Relaxed surfaces of MgAl2O4 (P4122)

Miller indices refer to the conventional cell with roughly a = 5.7 Å, c = 8.1 Å. A slab's termination, or an adsorbate's site, needn't be the most stable one. Unless it was free, the lattice is the bulk crystal's, which may come from another functional.

A (001) slab (32 Al, 16 Mg and 64 O atoms), relaxed in r2SCAN with the first 54 atoms held:
112
Lattice="5.6933 0 0 0 11.3867 0 0 0 30.3317" pbc="T T F"
O 0.062 1.51 12.118
O 2.796 4.188 12.069
O 0.062 7.203 12.118
O 2.796 9.881 12.069
Mg 1.408 0 12.164
Al 1.405 2.847 12.164
O 0.062 4.183 12.209
Mg 1.408 5.693 12.164
Al 1.405 8.54 12.164
O 0.062 9.877 12.209
O 2.796 1.506 12.258
O 2.796 7.199 12.258
Al 4.245 4.245 13.164
Al 4.245 9.938 13.164
O 4.183 0.062 14.12
O 1.506 2.796 14.07
O 4.183 5.755 14.12
O 1.506 8.489 14.07
O 1.51 0.062 14.211
Mg 0 1.408 14.165
Al 2.847 1.405 14.165
O 1.51 5.755 14.211
Mg 0 7.101 14.165
Al 2.847 7.098 14.165
O 4.188 2.796 14.26
O 4.188 8.489 14.26
Al 1.449 4.245 15.166
Al 1.449 9.938 15.166
O 2.897 1.506 16.072
O 5.631 4.183 16.121
O 2.897 7.199 16.072
O 5.631 9.877 16.121
Mg 4.286 0 16.167
O 5.631 1.51 16.212
Al 4.289 2.847 16.167
Mg 4.286 5.693 16.167
O 5.631 7.203 16.212
Al 4.289 8.54 16.167
O 2.897 4.188 16.261
O 2.897 9.881 16.261
Al 1.449 1.449 17.167
Al 1.449 7.142 17.167
O 4.188 2.897 18.073
O 1.51 5.631 18.122
O 4.188 8.591 18.073
O 1.51 11.325 18.122
Mg 0 4.286 18.168
Al 2.847 4.289 18.168
O 4.183 5.631 18.214
Mg 0 9.979 18.168
Al 2.847 9.982 18.168
O 4.183 11.325 18.214
O 1.506 2.897 18.263
O 1.506 8.591 18.263
O 2.453 6.968 7.916
O 3.014 1.558 8.039
O 5.535 7.264 8.004
Mg 4.367 0.075 8.109
O 5.647 1.608 8.147
O 5.635 4.421 8.1
O 5.629 9.758 8.143
Mg 4.22 5.811 8.193
O 2.884 9.602 8.197
Al 4.302 2.836 8.27
O 2.947 4.291 8.259
Al 1.457 5.452 8.313
Al 4.326 8.545 8.33
Al 1.356 8.42 8.375
Al 1.51 1.497 9.017
O 4.209 2.908 10.113
O 1.495 5.466 10.094
O 4.182 8.571 10.128
O 1.531 11.379 10.061
O 1.527 2.863 10.249
Al 2.869 4.249 10.213
Mg 5.665 4.255 10.22
O 4.179 5.641 10.231
O 1.47 8.721 10.198
Al 2.825 10.019 10.16
Mg 5.684 10.066 10.201
O 4.174 11.33 10.167
Al 4.242 1.434 11.169
Al 4.244 7.126 11.185
Al 4.24 1.423 19.148
Al 4.249 7.16 19.141
O 0.009 1.563 20.147
Al 1.392 2.77 20.137
O 0.196 4.212 20.14
Mg 1.41 5.784 20.102
O 0.019 7.149 20.12
O 2.776 9.88 20.116
O 2.783 1.529 20.193
O 2.842 4.209 20.232
O 2.814 7.153 20.183
O 5.691 9.86 20.244
Al 1.352 8.574 20.252
Mg 1.343 11.326 20.329
Al 4.507 4.205 21.124
Al 4.207 9.908 21.324
Al 2.897 1.328 22.024
Al 2.846 7.201 22.015
O 1.468 8.295 22.031
O 4.213 0.127 22.13
O 1.428 2.896 22.076
O 4.029 5.556 22.2
Mg 5.646 7.109 22.218
O 1.517 0.338 22.277
Mg 5.666 1.43 22.273
O 3.961 2.93 22.305
Al 2.459 4.299 22.269
O 1.536 5.775 22.303
O 4.161 8.375 22.28

A (112) slab (32 Al, 16 Mg and 64 O atoms), relaxed in r2SCAN:
112
Lattice="8.0516 0 0 0 11.3544 0 0 0 25.6584" pbc="T T F"
O 5.079 9.326 7.131
O 0.483 9.337 7.188
Mg 3.04 0.852 7.289
O 1.073 0.803 7.37
Al 6.771 9.328 7.42
O 4.744 1.858 7.576
Al 0.93 10.656 8.373
O 3.046 4.853 8.505
O 6.969 7.841 8.467
Mg 1.058 7.953 8.518
Al 3.977 9.161 8.487
O 2.873 10.587 8.457
O 6.925 10.771 8.505
Al 5.918 0.945 8.598
Al 3.963 3.283 8.6
O 7.117 4.945 8.621
O 2.999 7.69 8.557
O 7.15 2.195 8.7
Mg 1.07 4.853 8.706
Al 0.841 1.894 8.783
O 2.618 2.181 8.767
Al 6.281 6.38 9.01
Al 3.022 6.326 9.783
O 5.118 3.493 9.939
Al 6.975 3.535 9.91
O 1.062 6.4 9.92
O 0.959 9.338 9.924
O 0.886 0.566 9.983
Mg 2.911 0.602 10.034
O 0.819 3.416 9.98
O 4.89 6.41 10.045
O 4.935 0.592 10.075
O 4.964 9.194 10.116
Mg 7.03 9.29 10.058
O 2.924 4.976 11.24
O 7.01 4.828 11.35
O 3.054 7.706 11.306
O 6.886 7.678 11.309
Mg 4.958 2.082 11.423
O 6.997 2.213 11.42
Al 1.934 3.495 11.409
Mg 4.935 4.905 11.422
Al 0.004 6.318 11.419
Al 4.949 7.775 11.415
Al 1.981 9.167 11.385
Al 4.969 10.609 11.4
Al 7.953 0.676 11.458
O 2.936 2.027 11.548
O 3.052 10.624 11.533
O 6.849 10.638 11.51
O 4.962 9.152 12.711
O 1.049 0.615 12.823
O 4.866 0.554 12.803
O 5.075 3.521 12.835
Al 6.975 3.485 12.803
Mg 2.954 6.335 12.776
O 4.98 6.452 12.791
Al 2.95 0.651 12.855
O 0.841 3.582 12.855
O 0.937 6.338 12.947
O 0.954 9.039 12.867
Mg 6.98 9.156 12.883
O 6.962 2.109 14.11
O 2.823 4.853 14.149
O 7.078 4.867 14.125
Al 5.96 0.642 14.249
O 2.972 1.923 14.238
Mg 0.932 2.054 14.236
Al 3.927 3.461 14.201
Al 0.924 7.716 14.243
Al 4.03 9.173 14.239
Mg 0.909 10.586 14.236
Al 0.944 4.882 14.259
Al 6.006 6.324 14.274
O 2.86 7.813 14.349
O 2.984 10.663 14.309
O 7.079 7.785 14.352
O 6.949 10.515 14.419
O 0.938 6.297 15.543
O 0.909 3.545 15.583
Mg 6.937 3.535 15.625
Mg 3.005 6.2 15.6
O 0.864 9.081 15.613
O 1.092 0.643 15.72
Al 2.949 0.601 15.748
O 4.845 0.721 15.678
O 4.912 3.571 15.675
O 4.985 6.153 15.735
O 5.088 9.091 15.738
Al 7.048 9.165 15.875
Al 2.255 9.111 16.648
O 6.644 1.955 16.892
Al 4.867 2.243 16.875
O 3.124 1.942 16.958
O 3.091 10.546 17.038
Mg 5.096 10.638 16.952
Al 7.989 0.853 17.058
Al 1.892 3.191 17.061
Mg 5.084 7.538 17.14
O 7.025 7.801 17.101
O 2.899 4.72 17.153
O 6.899 4.904 17.202
Al 8.003 6.33 17.171
O 2.943 7.65 17.191
O 7.071 10.637 17.154
Al 4.956 4.835 17.285
O 0.718 2.279 18.082
Al 2.745 6.163 18.238
O 5.098 3.333 18.288
Mg 7.066 3.284 18.369
O 1.054 6.165 18.527
O 4.508 6.154 18.471

A (112) slab (32 Al, 16 Mg and 64 O atoms), relaxed in r2SCAN with the first 44 atoms held:
112
Lattice="8.0516 0 0 0 11.3544 0 0 0 25.7579" pbc="T T F"
O 7.028 2.103 11.353
O 7.139 4.848 11.377
O 2.914 4.854 11.44
Al 4.026 9.182 11.434
Al 6.003 0.641 11.46
O 3.042 1.927 11.459
Mg 0.995 2.052 11.468
Al 4.026 3.454 11.485
Al 1.02 4.889 11.469
Al 6.075 6.318 11.46
Al 1.02 7.747 11.45
O 2.914 7.782 11.48
O 7.139 7.788 11.543
Mg 0.995 10.584 11.452
O 3.042 10.709 11.461
O 7.028 10.533 11.566
O 0.984 6.31 12.745
O 1.024 3.578 12.837
O 0.912 9.066 12.828
O 5.137 9.129 12.834
Al 3.006 0.623 12.888
O 1.112 0.652 12.924
O 4.938 0.716 12.93
Mg 7.056 3.463 12.887
O 5.05 6.203 12.921
Mg 3.031 6.318 12.871
Al 7.032 9.158 12.87
O 5.01 3.472 13.012
O 3.113 1.993 14.215
O 3.002 10.602 14.192
Al 0 0.599 14.324
Al 5.045 2.035 14.307
O 6.94 1.999 14.278
Al 2.049 3.463 14.298
Al 5.045 4.892 14.289
O 6.94 4.927 14.318
Al 0 6.327 14.273
Mg 5.021 7.729 14.29
O 7.068 7.855 14.299
Al 1.977 9.14 14.298
O 7.068 10.426 14.297
Mg 5.021 10.552 14.306
O 3.113 4.934 14.381
O 3.002 7.679 14.405
O 1.118 6.404 7.176
O 4.575 6.448 7.24
Mg 7.137 9.346 7.309
O 5.166 9.285 7.376
Al 2.81 6.448 7.459
O 0.787 10.357 7.615
Al 5.032 7.788 8.398
O 3.007 4.958 8.524
Al 0.016 6.285 8.542
O 6.973 7.72 8.474
O 2.958 7.904 8.517
O 7.137 2.002 8.594
O 7.085 4.814 8.633
Mg 5.149 5.082 8.594
Al 1.958 9.434 8.63
Al 0.001 0.427 8.65
O 3.148 2.073 8.679
O 3.192 10.684 8.739
Mg 5.16 2.003 8.774
Al 4.934 10.387 8.781
O 6.701 10.685 8.769
Al 2.263 3.495 8.979
Al 7.092 3.477 9.897
O 1.162 0.637 9.984
O 4.908 0.551 10.024
Al 3.019 0.654 9.975
O 5.128 3.53 10.008
O 5.053 6.473 9.981
O 4.997 9.056 9.971
Mg 7.016 9.104 10.049
O 0.943 3.545 10.102
Mg 3.068 6.415 10.085
O 0.978 9.088 10.105
O 1.009 6.32 10.157
O 5.035 3.461 15.601
Mg 2.99 0.677 15.709
O 5.004 0.693 15.653
Mg 7.093 3.366 15.673
O 4.969 6.236 15.656
O 0.882 9.23 15.734
O 0.972 0.725 15.787
O 1.028 3.308 15.777
O 1.102 6.251 15.75
O 5.188 9.144 15.774
Al 7.045 9.127 15.783
Al 3.066 6.304 15.861
Al 6.289 6.287 16.779
Mg 1.134 7.779 16.984
O 2.675 10.451 16.989
O 7.217 10.451 17.019
Al 0.908 10.749 16.977
Al 5.984 0.347 17.128
O 3.059 4.967 17.125
O 7.174 7.708 17.079
Al 4.027 9.354 17.108
O 6.984 1.877 17.241
Al 4.041 3.497 17.216
Mg 1.123 4.7 17.164
O 7.033 4.823 17.234
O 3.112 7.78 17.164
O 2.947 2.061 17.283
Al 1.006 1.993 17.36
O 4.813 10.779 18.143
Al 6.836 3.334 18.299
Mg 3.111 0.435 18.449
O 1.141 0.496 18.382
O 0.55 3.334 18.518
O 5.144 3.377 18.582

A (001) slab (32 Al, 16 Mg and 64 O atoms), relaxed in r2SCAN:
112
Lattice="8.0516 0 0 0 8.0516 0 0 0 30.3317" pbc="T T F"
O 1.014 6.885 8.013
O 4.774 7.193 8.019
O 4.865 2.765 8.099
Mg 2.983 3.065 8.078
O 1.032 3.208 8.063
O 2.916 5.282 8.125
Mg 7.017 7.081 8.114
Al 2.706 7.311 8.088
O 3.064 0.975 8.224
O 6.898 0.972 8.194
Al 5.081 1.044 8.299
Al 0.955 4.99 8.316
O 7.225 5.169 8.329
Al 8.038 2.087 9.011
Al 4.243 5.897 9.155
O 3.007 7.111 10.044
O 1.091 1.04 10.081
O 4.893 0.967 10.141
Mg 5.05 3.011 10.07
Al 7.058 5.029 10.13
Al 2.965 1.118 10.156
O 2.994 2.967 10.209
O 7.095 3.099 10.235
O 5.196 4.972 10.197
O 0.951 5.055 10.162
O 6.963 6.963 10.232
Mg 0.885 7.092 10.195
Al 5.984 0.014 11.201
Al 1.981 4.032 11.202
O 3.017 0.893 12.041
O 7.024 1.112 12.14
Al 7.03 3.002 12.136
O 7.075 4.931 12.074
O 3.011 5.164 12.125
Mg 0.976 1.011 12.15
O 5.133 2.985 12.199
Mg 5.034 4.995 12.193
O 1.11 7.041 12.203
Al 2.988 7.033 12.175
O 0.915 3.038 12.272
O 4.899 7.06 12.253
Al 4.019 1.971 13.15
Al 8.045 6 13.159
O 2.909 3 14.11
O 7.132 3.043 14.069
O 6.928 7.028 14.109
O 3.1 7.072 14.076
Mg 7.049 1.003 14.171
O 1.018 1.113 14.211
Al 1.006 3.006 14.166
Mg 3.024 5.024 14.175
O 5.039 5.137 14.22
Al 5.031 7.031 14.167
O 4.997 0.907 14.255
O 0.981 4.942 14.26
Al 2.041 0.008 15.17
Al 6.067 4.018 15.161
O 5.043 2.913 16.12
O 0.972 3.119 16.077
O 1.013 6.94 16.112
O 5.007 7.135 16.072
Al 5.032 1.02 16.165
O 6.935 1.026 16.222
Mg 3.024 3.023 16.161
Al 1.006 5.047 16.164
O 2.902 5.049 16.223
Mg 7.05 7.053 16.157
O 3.106 0.983 16.263
O 7.125 5.005 16.256
Al 8.045 2.055 17.182
Al 4.019 6.078 17.172
O 1.107 1.041 18.133
O 4.94 0.988 18.059
O 0.873 5.018 18.079
O 5.135 5.037 18.128
Mg 1.008 7.083 18.139
Al 3.004 1.024 18.196
O 2.998 2.913 18.192
Mg 5.002 3.015 18.181
Al 7.014 5.044 18.157
O 7.037 6.914 18.207
O 7.042 3.132 18.29
O 3.049 7.147 18.257
Al 1.958 4.012 19.13
Al 6.007 8.046 19.13
O 3.069 0.927 20.096
O 7.02 1.058 20.122
Mg 4.911 4.985 20.137
O 2.937 5.115 20.1
O 1.171 7.105 20.134
Al 6.991 2.908 20.175
O 0.867 3.059 20.19
Al 3.032 7.048 20.201
O 4.977 7.023 20.17
Mg 1.025 1.015 20.261
O 5.117 2.986 20.251
O 7.033 4.966 20.288
Al 0.217 6.181 21.177
Al 4.013 1.939 21.32
Al 1.055 2.981 22.033
O 3.2 6.908 22.003
Al 4.98 7.087 22.016
O 2.872 3.054 22.138
O 7.09 3.051 22.108
O 0.84 1.261 22.233
Al 6.732 4.766 22.243
Mg 2.991 4.997 22.218
O 6.942 6.795 22.206
O 5.057 0.818 22.268
Mg 7.009 0.961 22.254
O 0.748 4.884 22.313
O 5.04 5.192 22.318

A (103) slab (40 Al, 20 Mg and 80 O atoms), relaxed in r2SCAN with the first 50 atoms held:
140
Lattice="5.6933 0 0 0 18.8632 0 0 0 26.4017" pbc="T T F"
Al 1.449 3.435 11.076
Al 4.245 12.821 11.097
O 4.188 5.131 11.281
O 0.062 9.901 11.311
O 4.183 14.594 11.321
O 5.631 0.312 11.384
O 2.796 9.956 11.44
O 1.51 14.633 11.404
O 2.897 0.376 11.509
O 1.506 5.212 11.453
Mg 1.408 8.553 11.993
Al 4.289 17.985 11.993
O 2.796 7.149 12.546
O 1.506 11.894 12.532
O 2.897 16.73 12.476
O 1.51 2.473 12.582
O 5.631 16.794 12.601
O 4.183 2.512 12.664
O 0.062 7.205 12.675
O 4.188 11.974 12.704
Al 4.245 4.285 12.888
Al 1.449 13.67 12.91
Mg 0 1.274 13.194
Al 2.847 1.276 13.193
Al 1.405 5.975 13.201
Mg 0 10.677 13.208
Al 2.847 10.674 13.209
Mg 4.286 15.407 13.201
Al 4.245 7.666 13.514
Al 1.449 17.144 13.492
O 0.062 4.746 13.727
O 4.183 9.439 13.737
O 4.188 18.84 13.698
O 1.51 9.478 13.82
O 5.631 14.02 13.801
O 1.506 0.057 13.869
O 2.796 4.801 13.856
O 2.897 14.084 13.926
Mg 1.408 3.398 14.409
Al 4.289 12.829 14.409
O 1.506 6.739 14.949
O 2.897 11.575 14.892
O 2.796 1.994 14.962
O 5.631 11.639 15.018
O 1.51 16.181 14.998
O 0.062 2.05 15.091
O 4.188 6.819 15.12
O 4.183 16.22 15.081
Al 1.449 8.515 15.326
Al 4.245 17.993 15.304
Mg 1.483 18.705 7.364
O 2.123 7.072 7.592
O 1.544 3.54 7.734
O 5.446 8.349 7.739
O 2.778 17.375 7.679
O 1.541 12.468 7.806
O 4.218 12.727 7.808
O 0.087 17.495 7.768
O 4.198 3.392 7.977
Al 1.556 5.395 8.15
Mg 4.114 7.067 8.221
Mg 0 11.347 8.203
Mg 0.049 2.386 8.345
Al 4.257 14.303 8.393
Al 1.412 16.357 8.442
Al 2.809 2.458 8.468
Al 2.884 11.541 8.466
Al 1.257 8.363 8.567
Al 4.239 17.935 8.59
O 4.162 0.866 8.688
O 0.091 15.079 8.798
O 1.497 1.021 8.864
O 5.628 5.571 8.892
O 4.144 10.354 8.907
O 1.535 10.176 8.989
O 2.767 15.094 8.972
O 2.981 5.467 9.204
Mg 1.376 13.582 9.421
Al 4.374 4.36 9.529
O 1.496 17.09 10.12
O 2.884 2.961 10.173
O 5.647 3.088 10.212
O 1.482 7.597 10.21
O 4.135 7.687 10.223
O 2.785 12.337 10.176
O 0.042 12.375 10.254
O 4.188 17.115 10.252
Al 4.231 9.46 10.419
Al 1.452 0.026 10.48
Mg 4.301 1.705 10.737
Mg 5.659 6.471 10.748
Al 2.845 6.444 10.774
Al 1.385 11.078 10.753
Mg 0.013 15.82 10.819
Al 2.833 15.81 10.824
Al 1.394 0.805 15.633
Mg 5.675 5.543 15.618
Al 2.85 5.552 15.607
Mg 4.311 10.29 15.65
Mg 0.009 14.937 15.624
Al 2.846 14.956 15.641
Al 4.239 2.523 15.865
Al 1.446 11.954 15.904
O 4.176 13.694 16.114
O 4.179 4.272 16.249
O 0.056 18.455 16.161
O 2.808 18.538 16.216
O 1.504 4.358 16.256
O 5.685 8.807 16.252
O 2.873 8.879 16.299
O 1.489 13.729 16.276
Al 4.295 7.793 16.915
Mg 1.405 17.029 16.94
O 1.489 10.978 17.348
O 2.868 15.808 17.295
O 1.503 1.656 17.414
O 2.865 6.46 17.385
O 5.607 6.496 17.534
O 4.186 1.585 17.614
O 4.084 11.119 17.558
O 0.148 15.639 17.661
Al 1.447 3.416 17.77
Al 1.404 7.323 17.943
Al 2.791 9.856 17.933
Al 4.122 12.9 17.85
Al 2.915 0.141 17.952
Mg 0.056 0.26 18.078
Mg 4.245 5.226 18.125
Al 1.267 14.038 18.093
Al 4.288 16.264 18.117
Mg 5.671 10.05 18.216
O 4.167 8.745 18.437
O 5.622 13.141 18.644
O 4.26 17.953 18.565
O 1.576 18.176 18.617
O 5.642 3.756 18.717
O 2.808 13.605 18.73
O 2.869 3.82 18.809
O 1.495 8.805 18.762
Al 4.235 2.797 18.858

A (210) slab (40 Al, 20 Mg and 80 O atoms), relaxed in r2SCAN:
140
Lattice="8.0058 0 0 0 12.7307 0 0 0 27.079" pbc="T T F"
O 3.979 0.869 7.144
Mg 5.968 0.97 7.25
O 7.868 0.954 7.286
O 5.775 2.873 7.643
O 1.944 9.229 7.614
Mg 3.788 9.051 7.765
O 5.751 9.19 7.784
Al 3.945 2.544 7.947
O 2.035 2.806 7.921
Al 0.188 2.537 8.031
Al 3.224 12.372 8.117
O 7.975 4.334 8.235
O 3.931 4.291 8.475
O 4.114 10.958 8.503
O 7.823 10.954 8.499
Al 6.009 4.387 8.645
Al 6.037 10.726 8.601
Al 2.09 4.494 8.679
Al 0.963 9.623 8.937
O 2.035 6.216 9.011
Mg 0.094 6.36 8.998
O 6.028 12.654 9.004
Al 7.986 12.719 8.957
O 6.112 6.159 9.084
O 1.88 12.705 9.136
Mg 5.945 8.156 9.452
O 0.072 1.752 9.641
O 4.008 1.838 9.65
O 0.005 8.25 9.706
O 3.914 8.369 9.703
Mg 2.026 1.901 9.89
Al 2.966 6.999 10.322
O 5.853 10.233 10.344
Al 5.03 0.571 10.397
O 1.947 3.859 10.371
O 5.911 3.997 10.395
Al 3.957 10.132 10.382
O 2.064 10.296 10.354
Mg 3.954 3.805 10.474
O 3.875 12.01 10.941
O 0.056 12.096 10.893
Al 5.986 5.757 10.994
O 7.905 5.814 11.03
Al 1.937 12.06 11.044
O 4.055 5.762 11.087
O 6.066 7.555 11.547
Al 7.975 7.681 11.533
Mg 7.967 1.281 11.587
Al 6.985 10.831 11.619
O 2.025 1.124 11.67
O 5.949 1.222 11.741
Al 0.94 4.502 11.689
O 1.873 7.589 11.661
Mg 5.994 3.187 12.223
O 7.936 9.443 12.191
O 3.999 9.555 12.16
Mg 1.963 9.543 12.258
O 0.01 3.149 12.37
O 3.933 3.265 12.363
O 5.88 5.163 12.818
O 1.921 11.488 12.841
Al 3.974 5.104 12.923
O 2.068 5.193 12.928
Al 4.981 8.236 12.853
Mg 3.97 11.44 12.931
O 6.017 11.566 12.936
Al 2.986 1.873 12.974
O 0.071 7.024 13.41
O 3.883 6.932 13.486
Al 1.975 7.014 13.52
Al 5.978 0.624 13.559
O 7.885 0.707 13.593
O 4.074 0.614 13.669
Al 6.989 5.765 14.105
O 2.014 8.803 14.143
Mg 7.973 8.93 14.149
O 6.071 2.446 14.151
Al 7.977 2.535 14.156
O 5.924 8.881 14.238
Al 0.978 12.133 14.226
O 1.877 2.476 14.261
O 7.936 4.374 14.716
O 4.013 4.489 14.709
Mg 5.966 10.826 14.821
Mg 1.991 4.452 14.856
O 8.002 10.814 14.919
O 3.933 10.926 14.888
O 1.946 6.417 15.339
O 5.876 0.049 15.418
Al 4.943 3.136 15.39
O 6.028 6.515 15.409
O 2.063 0.083 15.532
Mg 3.964 6.358 15.492
Al 2.982 9.538 15.46
Al 3.972 12.688 15.546
O 3.903 1.825 16.049
O 0.052 1.876 15.992
Al 5.94 8.31 16.035
Al 1.983 1.881 16.085
O 7.878 8.359 16.138
O 4.058 8.273 16.186
Mg 7.956 3.833 16.605
O 1.908 3.642 16.684
O 5.95 3.78 16.708
Al 1.027 7.067 16.682
O 1.85 10.136 16.735
O 6.067 10.073 16.725
Al 7.96 10.237 16.697
Al 6.969 0.639 16.757
Mg 6.029 5.738 17.189
O 0.005 5.8 17.429
O 4.075 5.887 17.438
O 7.917 12 17.376
O 4.008 12.119 17.373
Mg 1.942 12.213 17.627
O 5.883 7.664 17.943
O 2.109 1.479 17.995
Mg 4.096 1.278 18.081
O 6.038 1.423 18.068
O 2.025 7.715 18.076
Al 3.983 7.65 18.122
Al 4.966 10.747 18.142
Al 6.093 3.144 18.4
Al 2.006 3.251 18.434
Al 2.034 9.644 18.478
O 7.934 3.348 18.604
O 0.111 9.411 18.576
O 3.821 9.415 18.58
O 3.972 3.304 18.844
Al 4.19 5.101 19.048
Al 7.226 7.997 18.962
Al 7.948 5.094 19.132
O 6.038 4.833 19.158
O 1.748 11.179 19.295
Mg 7.791 11.318 19.314
O 1.772 4.765 19.436
O 5.947 11.14 19.465
Mg 1.965 6.669 19.83
O 3.865 6.684 19.793
O 7.982 6.769 19.935

A (100) slab (16 Al, 8 Mg and 32 O atoms), relaxed in r2SCAN:
56
Lattice="5.6933 0 0 0 8.0058 0 0 0 25.8306" pbc="T T F"
Mg 4.17 3.848 7.349
O 4.026 5.787 7.373
O 3.12 2.169 7.591
O 0.237 3.786 8.221
Mg 5.605 6.09 8.463
Al 1.74 2.912 8.598
O 5.564 0.127 8.655
Al 4.016 1.021 8.667
Al 2.988 6.062 8.802
O 2.716 7.824 8.759
O 2.9 4.218 8.947
Al 1.275 0.038 9.89
O 1.408 6.089 9.9
O 1.517 1.896 10.082
O 4.264 5.915 10.119
O 4.169 2.158 10.153
Al 4.177 4.042 10.239
O 2.813 0.095 11.406
O 5.617 4.039 11.372
Al 1.407 5.029 11.418
O 0.069 7.984 11.37
Mg 0.002 2.006 11.466
Al 2.841 1.968 11.533
O 2.853 3.923 11.511
Al 4.259 7.051 11.521
O 1.488 2.039 12.832
Mg 1.411 7.985 12.84
O 4.204 1.959 12.886
O 1.49 5.962 12.944
Mg 4.282 3.982 12.99
O 4.205 6.042 12.999
Al 1.434 3.048 14.309
Al 2.852 5.971 14.298
O 2.841 7.926 14.319
Al 4.286 1.026 14.412
O 2.88 4.098 14.425
Mg 5.691 6.009 14.364
O 0.077 0.036 14.459
O 5.624 3.981 14.46
Al 1.516 0.039 15.592
O 1.429 1.912 15.712
O 4.176 5.899 15.749
O 1.525 6.161 15.678
O 4.286 2.086 15.931
Al 4.419 4.041 15.941
O 2.794 0.215 16.883
Al 2.705 2.059 17.028
O 2.977 3.821 17.072
O 0.129 4.129 17.175
Al 1.677 5.024 17.164
Al 3.953 6.915 17.233
Mg 0.088 2.087 17.367
O 5.457 7.789 17.61
O 2.573 6.172 18.24
O 1.668 1.785 18.458
Mg 1.523 7.851 18.482

A (211) slab (40 Al, 20 Mg and 80 O atoms), relaxed in r2SCAN with the first 50 atoms held:
140
Lattice="9.8238 0 0 -3.2247 10.8868 0 0 0 26.4226" pbc="T T F"
Al 8.179 0.292 11.1
Al 6.538 5.674 11.079
O 5.689 2.566 11.286
O -0.073 5.144 11.331
O 4.805 5.179 11.315
O 0.681 2.505 11.442
O 4.093 7.817 11.391
O -0.719 8.002 11.422
O -1.564 10.615 11.513
O 3.301 10.634 11.507
Mg 1.631 4.23 12.013
Al 0.019 9.655 11.983
O 3.335 3.208 12.519
O 8.281 3.178 12.543
O 2.469 6.005 12.502
O 4.098 0.381 12.627
O 9.105 0.548 12.643
O 1.602 8.801 12.626
O 6.56 8.787 12.64
O 7.28 5.949 12.682
Al 6.548 2.743 12.877
Al 4.907 8.178 12.942
Al -0.019 2.254 13.228
Mg -0.816 4.977 13.206
Mg 4.078 4.955 13.219
Mg -1.631 7.68 13.199
Al -2.448 10.397 13.22
Al 2.485 10.422 13.205
Al 3.238 1.719 13.505
Al 1.655 7.224 13.527
O 1.506 1.224 13.742
O -0.836 9.498 13.712
O 6.451 1.19 13.758
O 0.793 3.862 13.817
O 5.806 4.048 13.849
O 0.001 6.679 13.933
O 4.96 6.66 13.939
O 3.981 9.437 13.869
Mg 8.155 0.275 14.439
Al 6.543 5.701 14.41
O 8.993 2.05 14.929
O 6.635 10.14 14.946
O 1.756 10.11 14.969
O 3.981 1.995 15.108
O 3.261 4.833 15.066
O 8.126 4.847 15.052
O 7.397 7.313 15.053
O 2.581 7.48 15.069
Al 0.024 9.675 15.303
Al 1.607 4.223 15.368
Mg 1.875 1.244 7.32
O 3.393 0.245 7.647
O 2.501 2.962 7.631
O 8.362 0.171 7.705
O 1.797 5.696 7.697
O 0.947 8.425 7.729
O 6.598 5.852 7.757
O 7.429 3.046 7.923
O 6.06 8.493 7.885
Mg 4.11 1.975 8.277
Mg 8.232 4.777 8.265
Al 2.071 7.28 8.316
Al 3.555 10.663 8.281
Mg 8.936 1.969 8.362
Al 5.107 5.316 8.379
Al 7.35 7.395 8.471
Al 6.506 10.095 8.494
Al 1.726 4.23 8.571
Al 0.095 9.637 8.57
O 0.767 0.864 8.874
O 5.833 1.091 8.945
O -0.96 6.533 8.927
O 3.254 9.072 8.852
O -1.662 9.197 8.862
O 0.043 3.685 9.017
O 4.97 3.683 9.037
O 3.973 6.474 9.001
Al 6.613 2.776 9.485
Mg 4.904 8.162 9.493
O 1.713 7.103 10.135
O 5.758 9.951 10.149
O 3.271 1.849 10.192
O 8.145 1.852 10.231
O 7.396 4.356 10.234
O 2.601 4.484 10.227
O 6.571 7.168 10.16
O 0.771 9.917 10.274
Al -0.036 6.686 10.406
Al 1.616 1.248 10.482
Mg 4.892 0.752 10.746
Al -0.794 3.516 10.731
Mg 2.467 8.914 10.727
Al 4.065 3.45 10.783
Al 3.26 6.203 10.77
Mg -2.419 8.897 10.78
Mg 0.778 0.989 15.647
Mg 5.714 1.046 15.629
Mg 4.915 3.706 15.615
Al 4.091 6.442 15.627
Al -0.827 6.466 15.614
Al 3.293 9.192 15.639
Al 6.534 8.642 15.84
Al 8.215 3.28 15.954
O 0.68 5.472 16.237
O 5.666 5.554 16.155
O -0.083 8.125 16.191
O 2.511 0.066 16.281
O 1.66 2.726 16.299
O 4.821 8.153 16.262
O 4.081 10.768 16.261
O 6.567 2.745 16.35
Al 3.234 1.754 16.886
Mg 1.575 7.171 16.882
O 3.298 6.167 17.44
O 2.435 8.953 17.427
O 4.795 0.926 17.481
O 4.114 3.329 17.485
O -0.683 3.534 17.486
O -1.611 6.129 17.467
O -2.444 8.945 17.517
O -0.093 0.866 17.639
Al 6.494 5.625 17.804
Al 8.019 0.317 17.889
Al 0.794 2.525 17.947
Al 0.012 5.184 17.961
Al 6.009 2.605 18.089
Al 3.038 4.55 18.054
Mg -0.685 7.95 18.115
Al 1.407 10.21 18.101
Mg -1.532 10.725 18.106
Mg 3.886 7.875 18.213
O 2.244 1.622 18.451
O 1.448 4.155 18.607
O 0.656 6.694 18.593
O 6.268 4.206 18.714
Al 6.19 8.581 18.661
O 7.013 1.366 18.784
O 5.723 6.977 18.766
O 4.89 9.622 18.828
O -0.034 9.666 18.821
